Relaxed structures from a DFT study of a Si dangling bond (backed by three O) near the interface of SiO2 on the polar faces of 4H-SiC

They can include metastable forms and reference structures, such as a clean host or a free molecule. Learned potentials proposed many of the starting structures, and made any amorphous part.

A reaction's end (C91H9O63Si120, charge +1), relaxed in r2SCAN:
283
Lattice="11.0972 0 0 -0.4268 11.089 0 -0.8096 0.6209 25.9901" pbc="T T T"
C 4.057 4.643 0.503
C 4.926 1.643 0.641
C 3.166 7.631 0.622
C 7.956 1.046 0.729
C 0.968 5.307 0.722
C 6.154 6.869 0.695
C 8.273 9.032 0.696
C 10.846 0.116 0.758
C 1.882 2.387 0.754
C 10.01 3.058 0.778
C 7.029 3.895 0.772
C 9.178 6.071 0.812
C 0.178 8.293 0.797
C 5.3 9.821 0.778
C 2.313 10.565 0.751
Si 3.619 2.905 1.234
Si 2.749 5.859 1.169
Si 6.592 2.181 1.343
Si 5.736 5.135 1.293
Si 4.873 8.091 1.331
Si 1.89 8.823 1.339
Si 7.029 10.326 1.268
Si 1.456 0.666 1.376
Si 0.602 3.584 1.379
Si 8.733 4.322 1.388
Si -0.23 6.59 1.432
Si 7.85 7.326 1.35
Si 9.98 9.503 1.375
Si 4.029 11.047 1.357
Si 9.628 1.37 1.49
C 2.747 5.847 3.122
C 6.591 2.154 3.23
C 3.616 2.902 3.159
C 5.725 5.115 3.192
C 7.872 7.322 3.231
C 4.874 8.075 3.213
C 1.901 8.808 3.227
C 7.031 10.315 3.187
C 4.031 11.04 3.235
C 1.465 0.671 3.255
C 9.598 1.391 3.324
C 0.615 3.613 3.257
C 8.732 4.359 3.26
C -0.226 6.575 3.284
C 9.996 9.524 3.255
Si 5.306 3.389 3.839
Si 2.337 4.129 3.818
Si 4.445 6.344 3.821
Si 1.493 7.075 3.848
Si 6.588 8.574 3.834
Si 6.167 0.432 3.856
Si 3.181 1.181 3.853
Si 0.207 1.899 3.916
Si 8.295 2.635 3.887
Si 10.442 4.847 3.889
Si 7.435 5.597 3.852
Si 9.578 7.807 3.886
Si 3.603 9.31 3.861
Si 0.616 10.029 3.877
Si 8.723 10.754 3.895
C 5.31 3.382 5.741
C 2.34 4.127 5.731
C 7.439 5.597 5.744
C 4.451 6.344 5.726
C 1.49 7.075 5.745
C 6.587 8.567 5.734
C 6.167 0.418 5.751
C 3.181 1.174 5.757
C 0.198 1.899 5.792
C 8.294 2.633 5.768
C 10.44 4.851 5.768
C 9.582 7.809 5.769
C 3.604 9.305 5.757
C 0.619 10.031 5.772
C 8.722 10.756 5.777
Si 1.479 0.67 6.401
Si 9.577 1.397 6.385
Si 6.583 2.139 6.375
Si 3.61 2.894 6.383
Si 0.637 3.63 6.38
Si 8.725 4.362 6.372
Si 5.727 5.112 6.359
Si 2.76 5.845 6.38
Si -0.219 6.58 6.371
Si 7.862 7.329 6.362
Si 4.882 8.068 6.369
Si 1.905 8.8 6.388
Si 10.008 9.533 6.397
Si 7.013 10.279 6.393
Si 4.034 11.027 6.387
C 5.725 5.113 8.245
C 7.86 7.333 8.241
C 1.477 0.671 8.294
C 9.576 1.393 8.26
C 6.58 2.129 8.261
C 3.611 2.887 8.286
C 0.642 3.629 8.261
C 8.729 4.359 8.252
C 2.757 5.843 8.282
C -0.215 6.583 8.25
C 4.884 8.065 8.267
C 1.905 8.799 8.281
C 10.01 9.537 8.284
C 7.013 10.281 8.287
C 4.032 11.022 8.287
Si 6.991 3.86 8.839
Si 9.161 6.116 8.83
Si 7.873 0.919 8.914
Si 4.881 1.653 8.936
Si 1.907 2.402 8.925
Si 10.038 3.108 8.853
Si 4.032 4.61 8.917
Si 1.05 5.347 8.912
Si 6.162 6.832 8.889
Si 3.186 7.567 8.917
Si 0.196 8.302 8.904
Si 8.295 9.047 8.904
Si 5.307 9.785 8.92
Si 2.329 10.524 8.917
Si -0.666 11.267 8.91
C 10.05 3.096 10.719
C 6.983 3.849 10.694
C 9.16 6.12 10.683
C 7.877 0.922 10.829
C 1.905 2.408 10.837
C 4.036 4.609 10.829
C 1.049 5.343 10.828
C 6.164 6.829 10.792
C 3.19 7.567 10.828
C 0.192 8.296 10.799
C 8.295 9.044 10.803
C 5.308 9.783 10.83
C 2.324 10.524 10.811
C -0.669 11.274 10.807
C 4.879 1.649 10.869
Si 8.731 4.355 11.11
Si 1.469 0.675 11.418
Si 6.605 2.163 11.448
Si 5.769 5.092 11.394
Si -0.26 6.562 11.405
Si 7.88 7.3 11.395
Si 1.894 8.798 11.426
Si 10.012 9.543 11.404
Si 7.02 10.278 11.44
Si 9.586 1.426 11.455
Si 3.599 2.899 11.495
Si 0.603 3.621 11.464
Si 2.761 5.843 11.457
Si 4.899 8.059 11.465
Si 4.02 10.997 11.479
C 8.738 4.339 12.836
C 1.473 0.675 13.283
C 5.812 5.077 13.285
C -0.288 6.534 13.314
C 7.898 7.271 13.299
C 1.877 8.793 13.308
C 10.014 9.557 13.281
C 7.021 10.276 13.332
C 9.582 1.453 13.442
C 6.619 2.172 13.39
C 0.566 3.625 13.435
C 2.78 5.855 13.371
C 4.916 8.052 13.418
C 4.019 10.978 13.41
C 3.583 2.915 13.462
Si 7.635 5.439 13.808
Si 8.354 2.878 13.888
Si 10.193 4.793 13.865
Si 4.547 6.296 13.924
Si 1.418 7.069 13.908
Si 9.594 7.814 13.862
Si 0.616 10.041 13.899
Si 8.728 10.78 13.936
Si 6.172 0.421 13.953
Si 3.162 1.145 13.965
Si 0.22 1.871 14.012
Si 5.343 3.403 13.954
Si 2.257 4.186 14.046
Si 6.659 8.525 13.97
Si 3.555 9.214 14.037
C 8.713 4.407 15.161
H 1.263 7.133 15.358
O 9.532 7.951 15.5
O 6.084 0.41 15.582
O 2.96 1.035 15.605
O 5.487 3.597 15.605
O 4.768 6.151 15.571
O 6.977 8.571 15.613
O 0.679 10.204 15.553
O 8.726 10.531 15.577
O 0.413 1.646 15.686
O 2.069 4.447 15.686
O 3.334 8.944 15.667
Si 8.479 9.017 16.132
Si 1.536 0.542 16.225
H 8.697 4.45 16.246
Si 5.173 4.894 16.502
Si 6.228 0.732 17.127
Si 2.425 5.122 17.114
O 2.459 6.734 17.118
Si 3.076 8.239 17.112
H 10.389 1.618 17.165
O 7.426 1.794 17.349
O 3.92 4.569 17.492
O 6.294 5.244 17.635
O 4.869 1.481 17.684
O 8.729 8.983 17.71
O 4.536 8.162 17.803
O 1.243 11.51 17.836
O 6.045 10.419 17.913
O 9.987 1.46 18.035
O 2.089 9.093 18.077
O 1.503 4.581 18.332
Si 8.604 2.169 18.389
O 8.757 3.794 18.468
O 8.942 6.492 18.694
Si 5.566 9.05 18.651
Si 8.386 8.002 18.935
Si 1.473 10.317 18.938
O 6.766 8.029 19.044
Si 4.484 2.118 19.094
Si 5.921 5.119 19.209
O 3.018 2.665 19.31
O 5.59 3.401 19.479
Si 8.751 5.079 19.456
Si 1.869 3.751 19.68
H 4.793 5.859 19.742
O 0.062 10.018 19.652
O 8.054 1.634 19.833
H 6.336 2.996 19.972
O 4.852 9.511 20.016
O 7.246 5.169 20.113
O 4.995 1.125 20.233
O 0.542 3.005 20.22
O 2.516 10.683 20.156
O 9.035 8.59 20.274
O 9.814 4.864 20.634
Si 4.059 10.731 20.686
Si 10.07 9.709 20.808
O 2.432 4.705 20.884
O 9.197 11.015 21.217
Si 8.646 1.21 21.297
Si -0.5 3.614 21.324
O 9.541 2.486 21.749
O 1.029 6.741 21.751
O -0.272 9.064 22.084
O 7.324 0.979 22.215
Si 1.648 5.305 22.193
O 4.516 10.703 22.228
O 0.421 4.252 22.506
Si 0.168 7.673 22.769
Si 5.613 11.548 23.098
O 9.948 6.812 23.199
O 2.537 5.569 23.509
O 5.208 1.605 23.829
O 1.126 7.949 24.045
O 8.838 4.465 24.086
O 4.064 3.715 24.202
O 9.765 2.039 24.314
O 5.082 5.995 24.307
O 3.929 8.183 24.261
O 6.668 8.261 24.267
O 2.391 10.127 24.327
O 8.698 10.391 24.317
O 6.157 10.666 24.311
O -0.006 11.239 24.325
O 2.611 1.588 24.357
Si 9.581 5.888 24.474
Si 3.674 5.196 24.616
Si 4.053 2.225 24.756
Si 5.317 7.521 24.821
Si 2.438 8.572 24.768
Si 7.315 9.677 24.839
Si 1.493 11.323 24.902
Si 9.63 11.632 24.889
Si 8.798 3.13 25.046
O 7.445 2.147 25.317
O -0.097 5.684 25.277
O 8.53 6.765 25.349
H 0.991 3.019 25.648
H 6.253 4.505 25.668
H -0.651 8.868 25.692
H 4.454 10.451 25.676

A reaction's end (C91H9O63Si120, charge +1), relaxed in r2SCAN:
283
Lattice="11.0972 0 0 -0.4268 11.089 0 -0.8096 0.6209 25.9901" pbc="T T T"
C 4.062 4.634 0.504
C 4.932 1.633 0.642
C 3.171 7.624 0.625
C 7.96 1.04 0.731
C 0.972 5.3 0.723
C 6.158 6.862 0.697
C 8.277 9.025 0.7
C 10.85 0.11 0.758
C 1.886 2.381 0.754
C 10.013 3.05 0.778
C 7.032 3.888 0.774
C 9.182 6.065 0.812
C 0.183 8.287 0.798
C 5.303 9.814 0.779
C 2.317 10.558 0.752
Si 3.625 2.896 1.23
Si 2.753 5.852 1.167
Si 6.596 2.174 1.343
Si 5.739 5.129 1.292
Si 7.854 7.319 1.35
Si 4.877 8.084 1.33
Si 1.895 8.817 1.338
Si 7.033 10.319 1.266
Si 1.459 0.66 1.374
Si 0.605 3.577 1.377
Si 8.737 4.316 1.386
Si -0.226 6.584 1.431
Si 9.984 9.498 1.373
Si 4.033 11.041 1.357
Si 9.632 1.363 1.489
C 2.75 5.842 3.123
C 6.593 2.149 3.232
C 3.619 2.897 3.159
C 5.728 5.11 3.193
C 7.875 7.317 3.232
C 4.878 8.07 3.215
C 1.904 8.804 3.228
C 7.033 10.31 3.188
C 4.034 11.034 3.237
C 1.468 0.667 3.256
C 9.601 1.386 3.325
C 0.618 3.607 3.257
C 8.735 4.354 3.26
C -0.222 6.57 3.285
C 10 9.52 3.256
Si 5.309 3.385 3.838
Si 2.34 4.124 3.816
Si 4.448 6.339 3.819
Si 1.496 7.071 3.846
Si 6.591 8.569 3.833
Si 6.17 0.427 3.856
Si 3.184 1.177 3.851
Si 0.209 1.894 3.914
Si 8.297 2.631 3.885
Si 10.444 4.842 3.887
Si 7.438 5.593 3.851
Si 9.581 7.803 3.884
Si 3.606 9.305 3.86
Si 0.618 10.025 3.875
Si 8.725 10.749 3.893
C 5.312 3.379 5.742
C 2.342 4.124 5.732
C 7.441 5.595 5.745
C 4.453 6.342 5.727
C 1.492 7.072 5.746
C 6.589 8.564 5.735
C 6.169 0.416 5.752
C 3.183 1.171 5.758
C 0.2 1.896 5.792
C 8.296 2.63 5.769
C 10.442 4.848 5.769
C 9.584 7.806 5.769
C 3.606 9.303 5.758
C 0.621 10.028 5.773
C 8.723 10.753 5.777
Si 1.481 0.667 6.399
Si 9.578 1.394 6.382
Si 6.585 2.137 6.374
Si 3.612 2.892 6.381
Si 0.639 3.627 6.377
Si 8.727 4.36 6.37
Si 5.729 5.11 6.357
Si 2.761 5.843 6.378
Si -0.217 6.577 6.369
Si 7.864 7.327 6.361
Si 4.883 8.066 6.368
Si 1.906 8.797 6.386
Si 10.009 9.531 6.396
Si 7.014 10.276 6.392
Si 4.036 11.025 6.386
C 5.726 5.113 8.246
C -0.214 6.583 8.25
C 7.861 7.334 8.242
C 1.478 0.67 8.294
C 9.576 1.391 8.259
C 6.58 2.128 8.262
C 3.612 2.886 8.287
C 0.643 3.628 8.261
C 8.729 4.359 8.252
C 2.758 5.843 8.282
C 4.885 8.065 8.269
C 1.906 8.798 8.282
C 10.01 9.536 8.286
C 7.013 10.28 8.289
C 4.033 11.021 8.289
Si 10.036 3.107 8.848
Si 6.991 3.859 8.837
Si 9.161 6.116 8.829
Si 7.873 0.917 8.913
Si 4.881 1.652 8.936
Si 1.909 2.401 8.921
Si 4.032 4.61 8.914
Si 1.051 5.348 8.908
Si 6.163 6.833 8.888
Si 3.187 7.567 8.915
Si 0.196 8.302 8.902
Si 8.295 9.048 8.905
Si 5.308 9.785 8.922
Si 2.33 10.524 8.916
Si -0.665 11.267 8.908
C 10.046 3.096 10.714
C 6.982 3.85 10.694
C 9.16 6.122 10.684
C 7.877 0.921 10.83
C 1.906 2.41 10.836
C 4.036 4.612 10.831
C 1.048 5.344 10.825
C 6.165 6.832 10.793
C 3.191 7.569 10.829
C 0.191 8.297 10.799
C 8.293 9.048 10.807
C 5.307 9.786 10.835
C 2.325 10.525 10.812
C -0.668 11.276 10.807
C 4.878 1.651 10.874
Si 8.73 4.357 11.107
Si 1.471 0.676 11.415
Si 6.606 2.162 11.446
Si 0.597 3.62 11.449
Si 5.77 5.096 11.389
Si -0.259 6.564 11.403
Si 7.881 7.303 11.395
Si 1.894 8.8 11.423
Si 10.011 9.545 11.404
Si 7.017 10.281 11.449
Si 9.585 1.426 11.453
Si 3.6 2.902 11.494
Si 2.759 5.846 11.451
Si 4.9 8.062 11.465
Si 4.018 10.999 11.484
C 8.736 4.341 12.834
C 1.476 0.679 13.28
C 5.813 5.085 13.284
C -0.285 6.536 13.317
C 7.899 7.276 13.299
C 1.875 8.796 13.306
C 10.014 9.562 13.28
C 7.015 10.283 13.348
C 9.58 1.453 13.44
C 6.622 2.172 13.385
C 0.555 3.621 13.407
C 2.775 5.859 13.373
C 4.917 8.054 13.423
C 4.014 10.982 13.419
C 3.582 2.925 13.481
Si 7.641 5.446 13.805
Si 8.357 2.879 13.889
Si 5.359 3.407 13.941
Si 10.192 4.795 13.858
Si 4.544 6.3 13.915
Si 1.416 7.078 13.909
Si 9.595 7.819 13.863
Si 0.616 10.046 13.895
Si 8.726 10.781 13.942
Si 6.163 0.43 13.979
Si 3.158 1.149 13.974
Si 0.218 1.871 14.001
Si 2.228 4.192 14.014
Si 6.662 8.53 13.98
Si 3.552 9.216 14.038
C 8.719 4.407 15.162
H 1.276 7.145 15.366
O 9.539 7.951 15.499
O 0.687 10.21 15.546
O 6.027 0.468 15.604
O 2.951 1.071 15.621
O 5.573 3.608 15.598
O 4.762 6.145 15.575
O 6.987 8.57 15.621
O 8.734 10.53 15.58
O 0.421 1.658 15.671
O 1.915 4.475 15.653
O 3.322 8.925 15.664
Si 8.49 9.018 16.146
Si 1.526 0.544 16.233
H 8.709 4.445 16.249
Si 5.274 4.919 16.468
H 10.377 1.756 17.083
H 3.768 3.371 17.118
Si 2.29 5.127 17.067
O 2.569 6.687 17.149
Si 3.103 8.25 17.126
Si 6.211 0.791 17.158
O 7.451 1.807 17.319
O 3.833 4.342 17.251
O 6.167 5.302 17.723
O 8.762 8.98 17.715
O 4.889 1.574 17.762
O 4.561 8.2 17.793
O 1.247 11.487 17.834
O 6.026 10.462 17.913
O 10.023 1.581 17.968
O 2.072 9.058 18.076
O 1.519 4.55 18.341
Si 8.601 2.173 18.399
O 8.675 3.8 18.534
O 8.94 6.492 18.702
Si 5.583 9.088 18.661
Si 8.4 8.007 18.949
Si 1.477 10.301 18.947
O 6.786 8.085 19.043
Si 4.574 2.206 19.235
O 3.005 2.612 19.286
Si 5.861 5.067 19.348
O 5.45 3.516 19.5
Si 8.698 5.097 19.505
Si 1.874 3.689 19.703
O 0.062 10.011 19.651
O 8.146 1.464 19.78
H 4.789 5.955 19.788
O 4.854 9.517 20.021
O 0.517 2.989 20.216
O 7.225 5.273 20.172
O 2.516 10.649 20.164
O 4.989 1.119 20.318
O 9.05 8.591 20.289
O 9.807 4.874 20.646
Si 4.054 10.722 20.712
Si 10.093 9.699 20.831
O 2.43 4.656 20.893
Si 8.655 1.167 21.286
Si -0.529 3.605 21.32
O 9.254 10.999 21.301
O 9.499 2.485 21.731
O 1.043 6.703 21.754
O -0.224 9.037 22.082
O 7.334 0.917 22.204
Si 1.644 5.261 22.199
O 4.508 10.647 22.257
O 0.408 4.221 22.507
Si 0.191 7.644 22.768
Si 5.618 11.518 23.089
O 9.961 6.8 23.2
O 2.533 5.524 23.516
O 5.215 1.58 23.822
O 1.144 7.915 24.05
O 8.836 4.46 24.09
O 4.096 3.702 24.215
O 9.762 2.031 24.31
O 5.083 5.989 24.308
O 3.936 8.18 24.266
O 6.675 8.251 24.272
O 2.384 10.114 24.328
O 8.708 10.376 24.325
O 6.163 10.659 24.324
O -0.002 11.239 24.326
O 2.62 1.581 24.359
Si 9.586 5.88 24.473
Si 3.682 5.179 24.616
Si 4.069 2.208 24.751
Si 5.323 7.514 24.82
Si 2.444 8.561 24.769
Si 7.32 9.668 24.84
Si 1.497 11.318 24.901
Si 9.632 11.626 24.885
Si 8.797 3.123 25.043
O 7.443 2.142 25.32
O -0.095 5.67 25.281
O 8.54 6.763 25.351
H 0.995 3.012 25.649
H 6.255 4.498 25.669
H -0.647 8.862 25.693
H 4.458 10.444 25.677

A reaction's end (C91H9O63Si120, charge +1), relaxed in r2SCAN:
283
Lattice="11.0972 0 0 -0.4268 11.089 0 -0.8096 0.6209 25.9901" pbc="T T T"
C 4.069 4.633 0.501
C 4.938 1.63 0.635
C 3.175 7.622 0.622
C 7.963 1.038 0.728
C 1.891 2.379 0.748
C 0.977 5.298 0.72
C 6.163 6.861 0.695
C 8.28 9.026 0.693
C 2.322 10.556 0.746
C 10.855 0.109 0.752
C 10.017 3.049 0.772
C 7.037 3.887 0.771
C 9.186 6.064 0.807
C 0.186 8.286 0.793
C 5.308 9.812 0.771
Si 3.63 2.894 1.226
Si 2.758 5.85 1.165
Si 6.6 2.172 1.341
Si 5.744 5.128 1.293
Si 7.858 7.319 1.347
Si 4.882 8.083 1.328
Si 1.898 8.815 1.335
Si 7.036 10.319 1.265
Si 1.464 0.658 1.37
Si 0.61 3.575 1.375
Si 8.74 4.315 1.384
Si -0.222 6.582 1.427
Si 9.987 9.497 1.37
Si 4.037 11.039 1.352
Si 9.636 1.362 1.486
C 2.752 5.84 3.118
C 1.469 0.665 3.25
C 6.595 2.148 3.228
C 3.621 2.895 3.154
C 5.73 5.109 3.19
C 7.877 7.317 3.228
C 4.879 8.069 3.21
C 1.906 8.803 3.223
C 7.034 10.309 3.184
C 4.035 11.033 3.231
C 9.603 1.385 3.321
C 0.62 3.606 3.253
C 8.737 4.353 3.255
C -0.221 6.569 3.28
C 10.001 9.519 3.25
Si 3.185 1.175 3.848
Si 5.31 3.384 3.836
Si 2.341 4.122 3.813
Si 7.439 5.592 3.849
Si 4.449 6.338 3.817
Si 1.497 7.069 3.844
Si 6.592 8.568 3.83
Si 6.171 0.426 3.853
Si 0.211 1.893 3.912
Si 8.299 2.63 3.883
Si 10.446 4.841 3.884
Si 9.582 7.802 3.882
Si 3.607 9.304 3.857
Si 0.619 10.024 3.872
Si 8.726 10.748 3.89
C 6.167 0.415 5.747
C 5.31 3.379 5.738
C 2.341 4.123 5.727
C 7.44 5.594 5.741
C 4.451 6.341 5.723
C 1.491 7.071 5.742
C 6.588 8.563 5.731
C 3.182 1.171 5.752
C 0.199 1.895 5.787
C 8.295 2.63 5.764
C 10.441 4.847 5.764
C 9.582 7.805 5.765
C 3.605 9.302 5.753
C 0.619 10.027 5.768
C 8.722 10.753 5.773
Si 1.479 0.667 6.396
Si 9.577 1.394 6.381
Si 6.583 2.136 6.371
Si 3.61 2.891 6.38
Si 0.637 3.627 6.375
Si 8.725 4.359 6.368
Si 5.727 5.109 6.355
Si 2.76 5.842 6.376
Si -0.219 6.577 6.367
Si 7.862 7.325 6.358
Si 4.882 8.065 6.365
Si 1.905 8.796 6.384
Si 10.008 9.53 6.393
Si 7.012 10.276 6.389
Si 4.034 11.024 6.383
C 8.726 4.358 8.249
C 5.721 5.112 8.242
C -0.218 6.582 8.246
C 7.857 7.332 8.237
C 1.474 0.67 8.289
C 9.572 1.392 8.256
C 6.576 2.128 8.257
C 3.608 2.886 8.283
C 0.639 3.628 8.257
C 2.754 5.842 8.278
C 4.881 8.064 8.264
C 1.902 8.797 8.278
C 10.006 9.536 8.28
C 7.009 10.28 8.284
C 4.029 11.021 8.284
Si 10.033 3.108 8.849
Si 6.987 3.859 8.836
Si 9.156 6.115 8.827
Si 7.868 0.918 8.91
Si 4.877 1.652 8.933
Si 1.903 2.401 8.92
Si 4.028 4.609 8.914
Si 1.047 5.347 8.908
Si 6.158 6.832 8.886
Si 3.182 7.566 8.914
Si 0.192 8.302 8.9
Si 8.291 9.046 8.9
Si 5.303 9.785 8.917
Si 2.325 10.523 8.913
Si -0.67 11.266 8.905
C 10.042 3.099 10.716
C 6.976 3.851 10.691
C 9.153 6.121 10.68
C 7.869 0.924 10.825
C 1.896 2.409 10.831
C 4.029 4.61 10.826
C 1.042 5.344 10.823
C 6.157 6.831 10.79
C 3.184 7.569 10.825
C 0.185 8.297 10.795
C 8.288 9.045 10.799
C 5.3 9.786 10.826
C 2.317 10.525 10.807
C -0.677 11.275 10.802
C 4.87 1.651 10.867
Si 8.723 4.357 11.108
Si 1.461 0.676 11.412
Si 9.578 1.428 11.447
Si 6.596 2.165 11.445
Si 5.761 5.094 11.392
Si -0.267 6.563 11.4
Si 7.873 7.301 11.392
Si 1.887 8.8 11.422
Si 10.004 9.543 11.399
Si 7.012 10.279 11.436
Si 3.589 2.9 11.493
Si 0.596 3.624 11.457
Si 2.754 5.844 11.455
Si 4.892 8.063 11.462
Si 4.011 10.999 11.477
C 8.726 4.342 12.836
C 1.461 0.678 13.278
C 5.8 5.08 13.283
C -0.297 6.536 13.309
C 7.888 7.273 13.299
C 1.866 8.798 13.303
C 10.003 9.56 13.276
C 7.012 10.28 13.329
C 9.571 1.457 13.431
C 6.606 2.178 13.388
C 0.556 3.629 13.427
C 2.77 5.859 13.368
C 4.908 8.059 13.414
C 4.006 10.982 13.409
C 3.565 2.917 13.457
Si 7.622 5.441 13.807
Si 6.16 0.425 13.948
Si 8.342 2.878 13.881
Si 10.186 4.796 13.858
Si 4.536 6.305 13.918
Si 1.409 7.073 13.903
Si 9.585 7.817 13.858
Si 0.605 10.045 13.895
Si 8.718 10.785 13.927
Si 3.147 1.149 13.967
Si 0.208 1.877 13.995
Si 5.322 3.406 13.951
Si 6.651 8.53 13.97
Si 3.543 9.217 14.037
Si 2.242 4.194 14.051
C 8.711 4.404 15.158
H 1.251 7.141 15.352
O 9.527 7.957 15.497
O 0.656 10.214 15.549
O 6.076 0.42 15.574
O 2.933 1.041 15.606
O 5.428 3.603 15.6
O 4.758 6.178 15.562
O 6.98 8.582 15.613
O 8.723 10.547 15.572
O 0.388 1.658 15.674
O 2.031 4.462 15.688
O 3.316 8.942 15.663
Si 8.481 9.032 16.127
Si 1.508 0.55 16.227
H 8.704 4.452 16.245
Si 5.126 4.912 16.494
H 10.42 2.047 16.992
Si 6.2 0.707 17.127
Si 2.391 5.134 17.125
O 2.394 6.751 17.125
Si 3.056 8.239 17.113
O 7.44 1.754 17.339
O 3.891 4.63 17.486
O 6.343 5.218 17.536
O 4.874 1.451 17.707
O 8.768 9.021 17.702
O 1.612 0.431 17.838
O 4.521 8.142 17.789
O 10.066 2.182 17.894
O 6.048 10.391 17.88
O 2.089 9.122 18.073
O 1.495 4.553 18.349
Si 8.569 2.187 18.382
Si 5.548 9.036 18.634
O 8.222 3.868 18.712
O 9.032 6.578 18.783
Si 6.59 4.498 18.939
Si 1.473 10.338 18.942
O 6.785 8.069 19.017
Si 8.391 8.092 18.952
Si 4.56 2.155 19.126
O 3.038 2.612 19.3
O 5.564 3.41 19.387
Si 1.908 3.697 19.674
Si 8.752 5.275 19.665
O 0.059 10.032 19.66
O 8.29 1.411 19.753
O 4.832 9.511 19.987
O 7.19 5.403 20.148
O 0.579 2.949 20.244
O 2.506 10.691 20.165
O 5.014 1.116 20.254
O 8.999 8.688 20.305
O 9.897 4.835 20.636
H 4.268 6.443 20.613
Si 4.059 10.735 20.677
O 2.451 4.651 20.889
H 4.902 6.734 20.867
Si -0.98 9.72 20.858
Si 8.701 1.164 21.311
Si -0.444 3.554 21.349
O 9.325 11.03 21.382
O 9.502 2.514 21.733
O 1.049 6.681 21.751
O -0.211 9.007 22.078
O 7.344 0.937 22.167
Si 1.686 5.255 22.196
O 4.526 10.666 22.221
O 0.455 4.204 22.532
Si 0.205 7.62 22.773
Si 5.627 11.528 23.066
O 9.965 6.777 23.186
O 2.561 5.538 23.514
O 5.228 1.586 23.807
O 8.843 4.451 24.08
O 1.151 7.898 24.053
O 4.1 3.7 24.209
O 2.635 1.57 24.348
O 9.76 2.024 24.299
O 5.103 5.985 24.311
O 3.943 8.173 24.262
O 6.68 8.252 24.268
O 2.383 10.103 24.318
O 8.719 10.369 24.321
O 6.182 10.663 24.29
O 0.006 11.243 24.317
Si 9.589 5.87 24.474
Si 3.701 5.178 24.618
Si 4.08 2.205 24.744
Si 5.331 7.511 24.821
Si 2.451 8.554 24.769
Si 7.326 9.669 24.834
Si 1.505 11.313 24.895
Si 9.64 11.622 24.883
Si 8.8 3.117 25.041
O 7.446 2.139 25.316
O -0.09 5.669 25.276
O 8.541 6.755 25.343
H 0.999 3.011 25.643
H 6.26 4.497 25.667
H -0.644 8.861 25.687
H 4.464 10.442 25.669
